Relaxed structures from a DFT study of Al substituting for Sc at the coincidence interface of Al3Sc(111) with Ta-terminated WC-type TaN(0001)

They can include metastable forms and reference structures, such as a clean host or a free molecule. Learned potentials proposed many of the starting structures, and made any amorphous part.

A periodic cell (Al55N36Sc17Ta48), relaxed in r2SCAN with the first 36 atoms held:
156
Lattice="8.6688 5.0049 0 -8.6688 5.0049 0 -2.8896 1.6683 25.4146" pbc="T T T"
N -4.333 2.505 21.137
N -1.443 2.498 21.141
N -8.674 5.012 21.141
N -5.771 5.012 21.141
N -2.895 5.012 21.141
N 0.008 5.012 21.141
N 2.885 5.012 21.141
N -7.223 7.51 21.137
N -4.333 7.503 21.141
N -1.443 7.51 21.137
N 1.446 7.503 21.141
N -2.881 10.017 21.141
Ta -5.78 3.341 22.597
Ta -2.886 3.341 22.597
Ta -0.001 3.341 22.597
Ta -10.112 5.842 22.645
Ta -7.223 5.839 22.597
Ta -4.333 5.842 22.645
Ta -1.443 5.839 22.597
Ta 1.446 5.842 22.645
Ta 4.336 5.839 22.597
Ta -5.775 8.346 22.597
Ta -2.89 8.346 22.597
Ta 0.004 8.346 22.597
Al -1.443 2.571 24.921
Al -8.611 4.975 24.921
Al -5.834 4.975 24.921
Al -2.831 4.975 24.921
Al -0.055 4.975 24.921
Al 2.948 4.975 24.921
Al -4.333 7.576 24.921
Al 1.446 7.576 24.921
Al -2.945 9.98 24.921
Sc -4.333 2.505 25.113
Sc -7.223 7.51 25.113
Sc -1.443 7.51 25.113
Al -2.906 1.682 1.988
Al 0.02 1.682 1.992
Sc -7.223 4.173 1.959
Al -4.334 4.151 1.989
Sc -1.444 4.174 1.959
Al 1.446 4.151 1.992
Sc 4.336 4.174 1.959
Al -5.797 6.688 1.991
Al -2.871 6.687 1.989
Al -0.017 6.686 1.988
Al 2.909 6.686 1.988
Al -1.443 9.156 1.989
Sc -4.333 2.505 4.34
Sc -1.443 7.51 4.34
Al -1.442 2.51 4.362
Sc 1.447 2.505 4.361
Al -8.661 5.007 4.364
Al -5.782 5.006 4.364
Al -2.884 5.006 4.359
Al -0.002 5.005 4.364
Al 2.896 5.005 4.363
Al 5.777 5.006 4.359
Al -4.333 7.516 4.362
Al 1.447 7.515 4.358
Sc -1.439 0.84 6.726
Al -5.779 3.343 6.722
Al -2.885 3.341 6.722
Al 0.008 3.337 6.749
Al 2.887 3.337 6.748
Sc -4.335 5.846 6.725
Al -1.441 5.842 6.722
Sc 1.447 5.839 6.724
Al 4.336 5.842 6.721
Al -7.221 5.851 6.749
Al -2.889 8.345 6.722
Al 0.004 8.348 6.722
Al -2.856 1.673 9.077
Al -4.347 4.203 9.077
Sc -1.473 4.194 9.102
Sc 4.369 4.194 9.102
Al -2.917 6.679 9.077
Al 0.018 6.65 9.077
Al 2.878 6.651 9.075
Sc 1.448 9.146 9.102
Al -1.426 9.209 9.078
Al 0.025 1.685 9.152
Al 1.448 4.152 9.151
Al -5.799 6.69 9.152
Sc -4.332 2.507 11.356
Sc -1.442 7.512 11.356
Al -1.411 2.526 11.58
Al 1.446 2.505 11.586
Al -8.635 5.027 11.581
Al -5.809 5.027 11.58
Al -2.852 4.989 11.583
Al 0.002 4.972 11.581
Al 2.892 4.971 11.582
Al 5.747 4.989 11.582
Al -4.363 7.531 11.581
Al 1.447 7.553 11.582
Ta -4.319 5.834 13.834
Ta 1.447 5.859 13.835
Ta -1.456 10.84 13.834
Ta -2.88 3.332 13.908
Ta 0.007 3.338 13.903
Ta -5.773 3.351 13.908
Ta -7.222 5.848 13.904
Ta -1.431 5.842 13.908
Ta 4.325 5.842 13.908
Ta -5.782 8.343 13.903
Ta -2.895 8.337 13.907
Ta -0.002 8.357 13.908
N -4.333 2.506 15.366
N -1.44 2.501 15.357
N -8.67 5.013 15.357
N -5.774 5.013 15.357
N -2.889 5.009 15.353
N 0.007 5.009 15.357
N 2.886 5.009 15.357
N -7.222 7.511 15.375
N -4.335 7.506 15.357
N -1.443 7.511 15.366
N 1.447 7.51 15.353
N -2.887 10.014 15.353
Ta -5.777 3.34 16.798
Ta -2.888 3.34 16.798
Ta 0.002 3.34 16.798
Ta -10.112 5.843 16.791
Ta -7.222 5.843 16.799
Ta -4.333 5.843 16.791
Ta -1.443 5.843 16.798
Ta 1.447 5.842 16.791
Ta 4.336 5.843 16.798
Ta -5.778 8.345 16.798
Ta -2.888 8.345 16.798
Ta 0.001 8.345 16.798
N -1.443 2.503 18.249
N -8.669 5.01 18.249
N -5.775 5.01 18.249
N -2.89 5.01 18.248
N 0.004 5.01 18.249
N 2.889 5.01 18.249
N -4.333 7.508 18.249
N 1.447 7.508 18.248
N -2.885 10.015 18.249
N -4.333 2.506 18.25
N -7.222 7.511 18.252
N -1.443 7.511 18.25
Ta -5.778 3.34 19.701
Ta -2.888 3.34 19.701
Ta 0.002 3.34 19.701
Ta -10.112 5.842 19.706
Ta -7.222 5.842 19.701
Ta -4.333 5.843 19.706
Ta -1.443 5.842 19.701
Ta 1.447 5.842 19.706
Ta 4.336 5.842 19.701
Ta -5.778 8.345 19.701
Ta -2.888 8.345 19.701
Ta 0.002 8.345 19.701

A periodic cell (Al55N36Sc17Ta48), relaxed in r2SCAN with the first 36 atoms held:
156
Lattice="8.6688 5.0049 0 -8.6688 5.0049 0 -2.8896 1.6683 25.4146" pbc="T T T"
N -4.333 2.505 21.137
N -1.443 2.498 21.141
N -8.674 5.012 21.141
N -5.771 5.012 21.141
N -2.895 5.012 21.141
N 0.008 5.012 21.141
N 2.885 5.012 21.141
N -7.223 7.51 21.137
N -4.333 7.503 21.141
N -1.443 7.51 21.137
N 1.446 7.503 21.141
N -2.881 10.017 21.141
Ta -5.78 3.341 22.597
Ta -2.886 3.341 22.597
Ta -0.001 3.341 22.597
Ta -10.112 5.842 22.645
Ta -7.223 5.839 22.597
Ta -4.333 5.842 22.645
Ta -1.443 5.839 22.597
Ta 1.446 5.842 22.645
Ta 4.336 5.839 22.597
Ta -5.775 8.346 22.597
Ta -2.89 8.346 22.597
Ta 0.004 8.346 22.597
Al -1.443 2.571 24.921
Al -8.611 4.975 24.921
Al -5.834 4.975 24.921
Al -2.831 4.975 24.921
Al -0.055 4.975 24.921
Al 2.948 4.975 24.921
Al -4.333 7.576 24.921
Al 1.446 7.576 24.921
Al -2.945 9.98 24.921
Sc -4.333 2.505 25.113
Sc -7.223 7.51 25.113
Sc -1.443 7.51 25.113
Al -2.905 1.682 1.987
Al 0.019 1.682 1.987
Sc -7.223 4.174 1.957
Al -4.333 4.152 1.988
Sc -1.444 4.174 1.972
Al 1.445 4.152 1.988
Sc 4.335 4.174 1.958
Al -5.798 6.689 1.98
Al -2.87 6.686 1.987
Al -0.017 6.687 1.986
Al 2.911 6.688 1.98
Al -1.444 9.153 1.98
Sc -4.335 2.504 4.333
Sc 1.449 2.505 4.333
Sc -1.443 7.512 4.332
Al -1.443 2.508 4.366
Al -8.661 5.008 4.354
Al -5.782 5.003 4.354
Al -2.886 5.008 4.367
Al 0.001 5.008 4.369
Al 2.896 5.003 4.355
Al 5.775 5.008 4.354
Al -4.33 7.517 4.354
Al 1.444 7.517 4.353
Al -5.768 3.35 6.72
Al 2.883 3.351 6.721
Al -7.236 5.845 6.719
Al 4.351 5.846 6.72
Sc 7.227 5.809 6.703
Sc -4.364 5.86 6.703
Sc 1.479 5.86 6.703
Al -2.892 8.331 6.72
Al 0.008 8.33 6.72
Al -2.855 3.361 6.766
Al -0.032 3.36 6.765
Al -1.442 5.804 6.764
Al -2.845 1.706 9.064
Al -0.039 1.704 9.064
Sc -7.219 4.175 9.105
Al -4.28 4.198 9.066
Al 1.397 4.195 9.067
Sc 4.336 4.177 9.108
Al -2.88 6.625 9.065
Al -0.005 6.622 9.065
Al -5.758 6.666 9.072
Al 2.874 6.666 9.072
Al -1.442 9.201 9.07
Al -1.442 4.176 9.236
Sc 1.468 2.494 11.356
Sc -1.443 7.535 11.355
Sc 4.316 7.499 11.357
Al -1.442 2.533 11.576
Al -8.637 4.998 11.58
Al -5.8 4.989 11.579
Al -2.865 4.995 11.576
Al -0.02 4.995 11.575
Al 2.914 4.988 11.58
Al 5.753 4.998 11.58
Al -4.326 7.542 11.579
Al 1.441 7.543 11.579
Ta -4.339 5.846 13.834
Ta 1.453 5.846 13.833
Ta -1.443 10.84 13.834
Ta -5.776 3.345 13.914
Ta -2.885 3.342 13.901
Ta 0 3.342 13.901
Ta -7.226 5.843 13.915
Ta -1.443 5.84 13.901
Ta 4.341 5.843 13.915
Ta -5.779 8.348 13.914
Ta -2.889 8.342 13.915
Ta 0.004 8.342 13.915
N -4.33 2.507 15.374
N -1.443 2.501 15.356
N -8.671 5.009 15.362
N -5.775 5.012 15.362
N -2.892 5.011 15.356
N 0.007 5.011 15.356
N 2.889 5.012 15.362
N -7.225 7.512 15.374
N -4.334 7.507 15.362
N -1.443 7.508 15.374
N 1.449 7.507 15.362
N -2.884 10.014 15.362
Ta -5.776 3.34 16.801
Ta -2.887 3.34 16.797
Ta 0.001 3.34 16.797
Ta -10.112 5.843 16.792
Ta -7.223 5.843 16.801
Ta -4.332 5.842 16.792
Ta -1.443 5.842 16.797
Ta 1.446 5.842 16.792
Ta 4.337 5.843 16.801
Ta -5.778 8.345 16.8
Ta -2.887 8.344 16.801
Ta 0.001 8.344 16.801
N -1.443 2.503 18.25
N -2.89 5.01 18.25
N -4.332 2.506 18.252
N -8.67 5.01 18.251
N -5.775 5.01 18.251
N 0.004 5.01 18.25
N 2.889 5.01 18.251
N -7.223 7.511 18.252
N -4.333 7.508 18.251
N -1.443 7.51 18.252
N 1.447 7.508 18.251
N -2.885 10.015 18.251
Ta -5.778 3.34 19.702
Ta -2.888 3.34 19.701
Ta 0.002 3.34 19.701
Ta -10.112 5.843 19.706
Ta -7.222 5.842 19.702
Ta -4.333 5.842 19.706
Ta -1.443 5.842 19.701
Ta 1.446 5.842 19.706
Ta 4.336 5.842 19.702
Ta -5.778 8.345 19.702
Ta -2.888 8.345 19.702
Ta 0.002 8.345 19.702

A periodic cell (Al54N36Sc18Ta48), relaxed in r2SCAN with the first 36 atoms held:
156
Lattice="8.6688 5.0049 0 -8.6688 5.0049 0 -2.8896 1.6683 25.4146" pbc="T T T"
N -4.333 2.505 21.137
N -1.443 2.498 21.141
N -8.674 5.012 21.141
N -5.771 5.012 21.141
N -2.895 5.012 21.141
N 0.008 5.012 21.141
N 2.885 5.012 21.141
N -7.223 7.51 21.137
N -4.333 7.503 21.141
N -1.443 7.51 21.137
N 1.446 7.503 21.141
N -2.881 10.017 21.141
Ta -5.78 3.341 22.597
Ta -2.886 3.341 22.597
Ta -0.001 3.341 22.597
Ta -10.112 5.842 22.645
Ta -7.223 5.839 22.597
Ta -4.333 5.842 22.645
Ta -1.443 5.839 22.597
Ta 1.446 5.842 22.645
Ta 4.336 5.839 22.597
Ta -5.775 8.346 22.597
Ta -2.89 8.346 22.597
Ta 0.004 8.346 22.597
Al -1.443 2.571 24.921
Al -8.611 4.975 24.921
Al -5.834 4.975 24.921
Al -2.831 4.975 24.921
Al -0.055 4.975 24.921
Al 2.948 4.975 24.921
Al -4.333 7.576 24.921
Al 1.446 7.576 24.921
Al -2.945 9.98 24.921
Sc -4.333 2.505 25.113
Sc -7.223 7.51 25.113
Sc -1.443 7.51 25.113
Al -2.907 1.683 1.982
Al 0.021 1.682 1.983
Al -4.333 4.15 1.983
Al 1.446 4.15 1.983
Sc -7.223 4.173 1.955
Sc -1.443 4.173 1.955
Sc 4.336 4.174 1.955
Al -5.797 6.688 1.982
Al -2.869 6.687 1.983
Al -0.018 6.688 1.982
Al 2.91 6.687 1.983
Al -1.444 9.155 1.983
Sc -4.332 2.505 4.33
Sc 1.447 2.505 4.33
Sc -1.443 7.51 4.33
Al -1.443 2.512 4.352
Al -8.661 5.005 4.353
Al -5.782 5.005 4.353
Al -2.882 5.005 4.353
Al -0.003 5.005 4.353
Al 2.898 5.005 4.353
Al 5.776 5.005 4.353
Al -4.332 7.517 4.352
Al 1.447 7.516 4.352
Sc -1.442 0.839 6.711
Al -5.778 3.341 6.711
Al -2.886 3.341 6.711
Al 0.001 3.341 6.711
Al 2.894 3.341 6.711
Al -7.221 5.843 6.711
Sc -4.332 5.844 6.711
Al -1.442 5.843 6.711
Sc 1.448 5.843 6.711
Al 4.337 5.843 6.711
Al -2.888 8.346 6.711
Al 0.004 8.346 6.711
Al -2.871 1.663 9.069
Al -0.012 1.664 9.068
Sc -7.221 4.176 9.102
Al -4.331 4.195 9.069
Sc -1.442 4.176 9.102
Al 1.448 4.194 9.069
Sc 4.338 4.176 9.102
Al -5.761 6.668 9.069
Al -2.902 6.669 9.068
Al 0.019 6.668 9.069
Al 2.877 6.669 9.068
Al -1.441 9.2 9.069
Sc -4.332 2.506 11.352
Sc 1.448 2.506 11.352
Sc -1.442 7.511 11.352
Al -1.442 2.54 11.577
Al -8.637 4.992 11.578
Al -5.806 4.992 11.578
Al -2.858 4.992 11.579
Al -0.027 4.992 11.578
Al 2.922 4.992 11.578
Al 5.752 4.992 11.578
Al -4.332 7.545 11.577
Al 1.448 7.545 11.578
Ta -10.112 5.842 13.826
Ta -4.333 5.842 13.826
Ta 1.447 5.842 13.826
Ta -5.778 3.341 13.913
Ta -2.887 3.34 13.913
Ta 0.001 3.341 13.913
Ta -7.222 5.842 13.913
Ta -1.443 5.843 13.913
Ta 4.337 5.842 13.913
Ta -5.776 8.345 13.913
Ta -2.888 8.346 13.913
Ta 0.003 8.345 13.913
N -4.333 2.506 15.376
N -1.443 2.501 15.359
N -8.671 5.01 15.359
N -5.773 5.011 15.359
N -2.892 5.011 15.359
N 0.006 5.011 15.359
N 2.887 5.011 15.359
N -7.222 7.511 15.376
N -4.332 7.506 15.359
N -1.443 7.511 15.376
N 1.447 7.506 15.359
N -2.884 10.016 15.359
Ta -5.777 3.34 16.8
Ta -2.888 3.34 16.8
Ta 0.002 3.34 16.8
Ta -10.112 5.842 16.792
Ta -7.222 5.843 16.8
Ta -4.333 5.843 16.792
Ta -1.443 5.843 16.8
Ta 1.447 5.842 16.792
Ta 4.336 5.843 16.8
Ta -5.778 8.345 16.8
Ta -2.887 8.345 16.8
Ta 0.001 8.345 16.8
N -4.333 2.506 18.253
N -1.443 2.503 18.251
N -8.67 5.01 18.251
N -5.775 5.01 18.251
N -2.89 5.01 18.251
N 0.005 5.01 18.251
N 2.889 5.01 18.251
N -7.222 7.511 18.253
N -4.332 7.508 18.251
N -1.443 7.511 18.253
N 1.447 7.508 18.251
N -2.885 10.015 18.251
Ta -5.778 3.34 19.702
Ta -2.888 3.34 19.702
Ta 0.002 3.34 19.702
Ta -10.112 5.842 19.706
Ta -7.222 5.842 19.702
Ta -4.333 5.842 19.706
Ta -1.443 5.842 19.702
Ta 1.447 5.842 19.706
Ta 4.336 5.842 19.702
Ta -5.778 8.345 19.702
Ta -2.888 8.345 19.702
Ta 0.002 8.345 19.702

A slab (Al55N36Sc17Ta48), relaxed in r2SCAN with the first 36 atoms held:
156
Lattice="8.6688 5.0049 0 -8.6688 5.0049 0 0 0 36.1" pbc="T T F"
N -0.005 0.007 13.74
N -4.333 2.506 13.737
N -1.443 2.498 13.74
N 1.446 2.506 13.737
N -5.771 5.012 13.74
N -2.895 5.012 13.74
N 0.008 5.012 13.74
N 2.885 5.012 13.74
N 5.788 5.012 13.74
N -4.333 7.503 13.74
N -1.443 7.511 13.737
N 1.446 7.503 13.74
Ta -1.443 0.837 15.244
Ta 1.446 0.835 15.197
Ta -5.78 3.341 15.197
Ta -2.886 3.341 15.197
Ta -0.001 3.341 15.197
Ta 2.894 3.341 15.197
Ta 5.779 3.341 15.197
Ta -4.333 5.842 15.244
Ta -1.443 5.84 15.197
Ta 1.447 5.842 15.244
Ta 4.336 5.84 15.197
Ta 0.004 8.346 15.197
Al -1.443 2.571 17.52
Al 4.336 2.571 17.52
Al -8.611 4.976 17.52
Al -5.834 4.976 17.52
Al -2.831 4.976 17.52
Al -0.055 4.976 17.52
Al 2.948 4.976 17.52
Al 5.724 4.976 17.52
Al 1.446 7.576 17.52
Sc -4.333 2.506 17.713
Sc 1.446 2.506 17.713
Sc -1.443 7.511 17.713
Al 1.449 4.17 4.41
Ta 1.447 0.837 6.492
Ta -5.783 3.349 6.495
Ta -2.895 3.332 6.495
Ta -0.032 3.321 6.499
Ta 2.925 3.321 6.5
Ta -4.322 5.842 6.495
Ta -1.445 5.843 6.492
Ta 4.337 5.843 6.492
Ta 7.215 5.842 6.495
Ta 1.446 5.881 6.499
Ta -2.881 8.337 6.495
Ta 0.006 8.355 6.495
N 0.002 0 7.967
N -4.33 2.507 7.967
N -1.454 2.5 7.975
N 1.446 2.499 7.967
N -5.778 5.005 7.967
N -2.891 5.011 7.967
N -0.006 5.013 7.967
N 2.898 5.013 7.968
N 5.783 5.011 7.967
N -4.322 7.505 7.975
N -1.447 7.513 7.967
N 1.446 7.523 7.975
Ta -1.443 0.838 9.398
Ta 1.446 0.837 9.396
Ta -5.777 3.34 9.398
Ta -2.888 3.341 9.398
Ta 0.002 3.341 9.397
Ta 2.89 3.341 9.397
Ta 5.781 3.341 9.398
Ta -4.333 5.842 9.398
Ta -1.444 5.843 9.396
Ta 1.446 5.842 9.398
Ta 4.336 5.843 9.396
Ta 0.001 8.345 9.398
N 0.001 0.004 10.851
N -4.333 2.506 10.85
N -1.443 2.505 10.851
N 1.446 2.507 10.85
N 4.336 2.505 10.851
N -5.777 5.009 10.851
N -2.889 5.009 10.851
N 0.003 5.009 10.851
N 2.89 5.009 10.851
N 5.781 5.009 10.851
N -1.444 7.511 10.85
N 1.446 7.51 10.851
Ta -1.443 0.838 12.308
Ta 1.446 0.838 12.302
Ta -5.778 3.34 12.302
Ta -2.888 3.34 12.302
Ta 0.001 3.34 12.302
Ta 2.891 3.34 12.302
Ta 5.781 3.34 12.302
Ta -4.333 5.843 12.308
Ta -1.444 5.843 12.302
Ta 1.446 5.843 12.307
Ta 4.336 5.843 12.302
Ta 0.001 8.345 12.302
Sc -1.444 0.837 19.963
Al -5.796 3.351 20.003
Al -2.87 3.352 20.004
Al -0.017 3.351 20.005
Al 2.91 3.352 20.002
Al 5.763 3.351 20.003
Al -7.223 5.819 20
Sc -4.332 5.843 19.962
Al -1.444 5.819 20.003
Sc 1.446 5.842 19.962
Al 4.336 5.818 20
Al 0.019 8.357 20.002
Al -2.888 1.673 22.371
Al -0.004 1.672 22.372
Al 2.892 1.672 22.369
Sc -7.224 4.176 22.351
Al -4.334 4.18 22.37
Sc -1.445 4.175 22.357
Al 1.444 4.18 22.371
Sc 4.334 4.176 22.352
Al 7.224 4.18 22.368
Al -2.891 6.676 22.371
Al 0.001 6.677 22.37
Al 2.886 6.678 22.369
Al 0.002 0.012 24.721
Al -1.447 2.513 24.736
Sc 1.438 2.514 24.749
Al 4.338 2.509 24.723
Al -5.777 5.008 24.72
Al -2.888 5.011 24.736
Al -0.003 5.01 24.736
Al 2.885 5.007 24.723
Al 5.775 5.016 24.722
Al 1.438 7.515 24.722
Sc -4.331 2.514 24.75
Sc -1.447 7.508 24.752
Sc 7.22 5.836 27.049
Sc -4.35 5.856 27.049
Sc 1.452 5.857 27.049
Al 1.435 0.877 27.119
Al -5.756 3.338 27.121
Al 2.856 3.337 27.124
Al 4.335 5.881 27.121
Al -2.873 8.334 27.123
Al -0.026 8.332 27.121
Al -2.869 3.361 27.242
Al -0.029 3.361 27.237
Al -1.448 5.821 27.242
Sc -7.231 4.188 29.411
Sc 4.327 4.187 29.414
Al 0.082 1.689 29.474
Al -4.382 4.109 29.477
Al 1.478 4.109 29.478
Al 5.683 6.689 29.479
Al -2.853 6.762 29.482
Al -0.048 6.763 29.479
Al 2.894 1.678 29.582
Al 7.218 4.199 29.583
Al 2.871 6.685 29.584

A slab (Al55N36Sc17Ta48), relaxed in r2SCAN with the first 36 atoms held:
156
Lattice="8.6688 5.0049 0 -8.6688 5.0049 0 0 0 36.1" pbc="T T F"
N -0.005 0.007 13.74
N -4.333 2.506 13.737
N -1.443 2.498 13.74
N 1.446 2.506 13.737
N -5.771 5.012 13.74
N -2.895 5.012 13.74
N 0.008 5.012 13.74
N 2.885 5.012 13.74
N 5.788 5.012 13.74
N -4.333 7.503 13.74
N -1.443 7.511 13.737
N 1.446 7.503 13.74
Ta -1.443 0.837 15.244
Ta 1.446 0.835 15.197
Ta -5.78 3.341 15.197
Ta -2.886 3.341 15.197
Ta -0.001 3.341 15.197
Ta 2.894 3.341 15.197
Ta 5.779 3.341 15.197
Ta -4.333 5.842 15.244
Ta -1.443 5.84 15.197
Ta 1.447 5.842 15.244
Ta 4.336 5.84 15.197
Ta 0.004 8.346 15.197
Al -1.443 2.571 17.52
Al 4.336 2.571 17.52
Al -8.611 4.976 17.52
Al -5.834 4.976 17.52
Al -2.831 4.976 17.52
Al -0.055 4.976 17.52
Al 2.948 4.976 17.52
Al 5.724 4.976 17.52
Al 1.446 7.576 17.52
Sc -4.333 2.506 17.713
Sc 1.446 2.506 17.713
Sc -1.443 7.511 17.713
Ta -1.444 0.838 6.499
Ta 1.446 0.838 6.499
Ta -5.778 3.34 6.499
Ta -2.888 3.34 6.499
Ta 0.001 3.34 6.499
Ta 2.891 3.34 6.499
Ta 5.78 3.34 6.499
Ta -4.333 5.843 6.499
Ta -1.444 5.843 6.499
Ta 1.446 5.843 6.499
Ta 4.336 5.843 6.499
Ta 0.001 8.345 6.499
N 0.001 0.004 7.973
N -4.333 2.506 7.973
N -1.443 2.506 7.973
N 1.446 2.506 7.973
N 4.336 2.506 7.973
N -5.778 5.009 7.973
N -2.888 5.009 7.973
N 0.001 5.009 7.973
N 2.891 5.009 7.973
N 5.781 5.009 7.973
N -1.443 7.511 7.973
N 1.446 7.511 7.973
Ta -1.443 0.838 9.396
Ta 1.446 0.838 9.396
Ta -5.778 3.34 9.396
Ta -2.888 3.34 9.396
Ta 0.001 3.34 9.396
Ta 2.891 3.34 9.396
Ta 5.781 3.34 9.396
Ta -4.333 5.843 9.396
Ta -1.443 5.843 9.396
Ta 1.446 5.843 9.396
Ta 4.336 5.843 9.396
Ta 0.001 8.345 9.396
N 0 0.004 10.851
N -4.333 2.506 10.851
N -1.443 2.505 10.851
N 1.446 2.506 10.851
N 4.336 2.505 10.851
N -5.777 5.009 10.851
N -2.889 5.009 10.851
N 0.002 5.009 10.851
N 2.89 5.009 10.851
N 5.782 5.009 10.851
N -1.443 7.511 10.851
N 1.446 7.51 10.851
Ta -1.443 0.838 12.307
Ta 1.446 0.838 12.301
Ta -5.778 3.34 12.302
Ta -2.888 3.34 12.301
Ta 0.001 3.34 12.301
Ta 2.891 3.34 12.302
Ta 5.781 3.34 12.302
Ta -4.333 5.843 12.307
Ta -1.444 5.843 12.301
Ta 1.446 5.843 12.307
Ta 4.336 5.843 12.301
Ta 0.001 8.345 12.301
Sc -1.444 0.837 19.962
Al 5.764 3.35 20.004
Al -5.794 3.351 20.004
Al -2.872 3.352 20.007
Al -0.016 3.351 20.008
Al 2.908 3.352 20.003
Al -7.224 5.821 20.001
Sc -4.334 5.844 19.961
Al -1.444 5.822 20.006
Sc 1.447 5.843 19.962
Al 4.336 5.821 20.002
Al 0.017 8.356 20.004
Al -2.889 1.673 22.373
Al -0.005 1.672 22.374
Al 2.89 1.673 22.368
Sc -7.224 4.177 22.352
Al -4.335 4.18 22.371
Sc -1.446 4.176 22.373
Al 1.444 4.18 22.371
Sc 4.333 4.176 22.351
Al 7.223 4.179 22.369
Al -2.892 6.679 22.373
Al 0.001 6.679 22.373
Al 2.887 6.678 22.369
Al 0.001 0.007 24.727
Sc -4.333 2.516 24.746
Sc 1.437 2.514 24.746
Al 4.332 2.517 24.73
Al -5.785 5.01 24.727
Al 2.891 5.011 24.728
Al 5.775 5.012 24.728
Sc -1.447 7.511 24.747
Al 1.443 7.521 24.73
Al -1.448 2.512 24.753
Al -2.89 5.013 24.75
Al -0.003 5.013 24.752
Al 1.421 0.876 27.128
Al -5.75 3.352 27.129
Al 2.852 3.351 27.13
Sc 7.22 5.796 27.059
Sc -4.387 5.879 27.054
Sc 1.489 5.879 27.056
Al 4.35 5.881 27.13
Al -2.88 8.323 27.13
Al -0.017 8.321 27.131
Al -2.888 3.354 27.212
Al -0.01 3.352 27.21
Al -1.448 5.842 27.209
Sc -7.231 4.189 29.427
Sc 4.33 4.188 29.429
Al -2.891 1.715 29.537
Al -0.01 1.719 29.536
Al -4.308 4.173 29.533
Al 1.409 4.175 29.538
Al -2.872 6.669 29.54
Al -0.025 6.669 29.535
Al 2.831 1.719 29.583
Al 2.936 6.721 29.593
Al -1.451 9.133 29.596
Al -1.447 4.184 29.655

A slab (Al55N36Sc17Ta48), relaxed in r2SCAN with the first 36 atoms held:
156
Lattice="8.6688 5.0049 0 -8.6688 5.0049 0 0 0 36.1" pbc="T T F"
N -0.005 0.007 13.74
N -4.333 2.506 13.737
N -1.443 2.498 13.74
N 1.446 2.506 13.737
N -5.771 5.012 13.74
N -2.895 5.012 13.74
N 0.008 5.012 13.74
N 2.885 5.012 13.74
N 5.788 5.012 13.74
N -4.333 7.503 13.74
N -1.443 7.511 13.737
N 1.446 7.503 13.74
Ta -1.443 0.837 15.244
Ta 1.446 0.835 15.197
Ta -5.78 3.341 15.197
Ta -2.886 3.341 15.197
Ta -0.001 3.341 15.197
Ta 2.894 3.341 15.197
Ta 5.779 3.341 15.197
Ta -4.333 5.842 15.244
Ta -1.443 5.84 15.197
Ta 1.447 5.842 15.244
Ta 4.336 5.84 15.197
Ta 0.004 8.346 15.197
Al -1.443 2.571 17.52
Al 4.336 2.571 17.52
Al -8.611 4.976 17.52
Al -5.834 4.976 17.52
Al -2.831 4.976 17.52
Al -0.055 4.976 17.52
Al 2.948 4.976 17.52
Al 5.724 4.976 17.52
Al 1.446 7.576 17.52
Sc -4.333 2.506 17.713
Sc 1.446 2.506 17.713
Sc -1.443 7.511 17.713
Ta -1.444 0.838 6.499
Ta 1.446 0.838 6.499
Ta -5.778 3.34 6.499
Ta -2.888 3.34 6.499
Ta 0.001 3.34 6.499
Ta 2.891 3.34 6.499
Ta 5.78 3.34 6.499
Ta -4.333 5.843 6.499
Ta -1.444 5.843 6.499
Ta 1.446 5.843 6.499
Ta 4.336 5.843 6.499
Ta 0.001 8.345 6.499
N 0.001 0.004 7.973
N -4.333 2.506 7.973
N -1.443 2.506 7.973
N 1.446 2.506 7.973
N 4.336 2.506 7.973
N -5.778 5.009 7.973
N -2.888 5.009 7.973
N 0.001 5.009 7.973
N 2.891 5.009 7.973
N 5.781 5.009 7.973
N -1.444 7.511 7.973
N 1.446 7.511 7.973
Ta -1.443 0.838 9.396
Ta 1.446 0.838 9.396
Ta -5.778 3.34 9.396
Ta -2.888 3.34 9.396
Ta 0.001 3.34 9.396
Ta 2.891 3.34 9.396
Ta 5.781 3.34 9.396
Ta -4.333 5.843 9.396
Ta -1.444 5.843 9.396
Ta 1.446 5.843 9.396
Ta 4.336 5.843 9.396
Ta 0.001 8.345 9.396
N 0 0.004 10.851
N -4.333 2.506 10.851
N -1.443 2.505 10.851
N 1.446 2.506 10.851
N 4.336 2.505 10.851
N -5.777 5.009 10.851
N -2.889 5.009 10.851
N 0.002 5.009 10.851
N 2.89 5.009 10.851
N 5.782 5.009 10.851
N -1.443 7.511 10.851
N 1.446 7.51 10.851
Ta -1.443 0.838 12.307
Ta 1.446 0.838 12.301
Ta -5.778 3.34 12.302
Ta -2.888 3.34 12.301
Ta 0.001 3.34 12.302
Ta 2.891 3.34 12.301
Ta 5.781 3.34 12.302
Ta -4.333 5.843 12.307
Ta -1.444 5.843 12.301
Ta 1.446 5.843 12.307
Ta 4.336 5.843 12.302
Ta 0.001 8.345 12.302
Sc -1.443 0.838 19.964
Al -5.796 3.351 20.004
Al -2.871 3.352 20.003
Al -0.016 3.35 19.999
Al 2.91 3.352 20.002
Al 5.762 3.35 20.004
Al -7.223 5.819 20.001
Sc -4.334 5.843 19.99
Al -1.445 5.819 20.001
Sc 1.446 5.843 19.962
Al 4.336 5.819 19.997
Al 0.018 8.356 19.998
Al -2.887 1.675 22.368
Al -0.004 1.67 22.369
Al 2.894 1.671 22.389
Sc -7.227 4.176 22.351
Al -4.336 4.183 22.386
Sc -1.443 4.175 22.35
Al 1.446 4.181 22.366
Sc 4.334 4.177 22.35
Al 7.221 4.181 22.368
Al -2.896 6.676 22.388
Al 0 6.675 22.367
Al 2.884 6.68 22.369
Al 0.006 0.015 24.731
Al -1.459 2.513 24.732
Sc 1.413 2.527 24.727
Al -0.01 5.019 24.729
Al 2.886 5.003 24.73
Al 5.78 5.002 24.731
Sc -1.419 7.531 24.728
Al 1.452 7.518 24.731
Sc 4.331 7.486 24.726
Al -5.757 5.028 24.787
Al -2.915 5.027 24.785
Al -4.337 7.486 24.786
Sc -1.449 0.849 27.066
Al 1.476 0.87 27.121
Al 0.035 3.325 27.128
Al 2.887 3.308 27.124
Al -5.755 3.37 27.12
Al -2.924 3.369 27.12
Al -1.485 5.873 27.12
Sc 1.436 5.852 27.064
Al 4.329 5.902 27.129
Al -2.898 8.316 27.122
Al -0.048 8.328 27.131
Al -4.34 5.854 27.192
Sc -1.414 4.17 29.423
Sc 4.326 4.235 29.425
Sc 1.4 9.176 29.425
Al 2.885 1.688 29.541
Al -4.342 4.194 29.542
Al -2.898 6.692 29.542
Al -2.913 1.714 29.562
Al 0.02 1.687 29.576
Al 1.456 4.173 29.577
Al 7.202 4.169 29.574
Al -0.034 6.691 29.568
Al 2.894 6.718 29.569
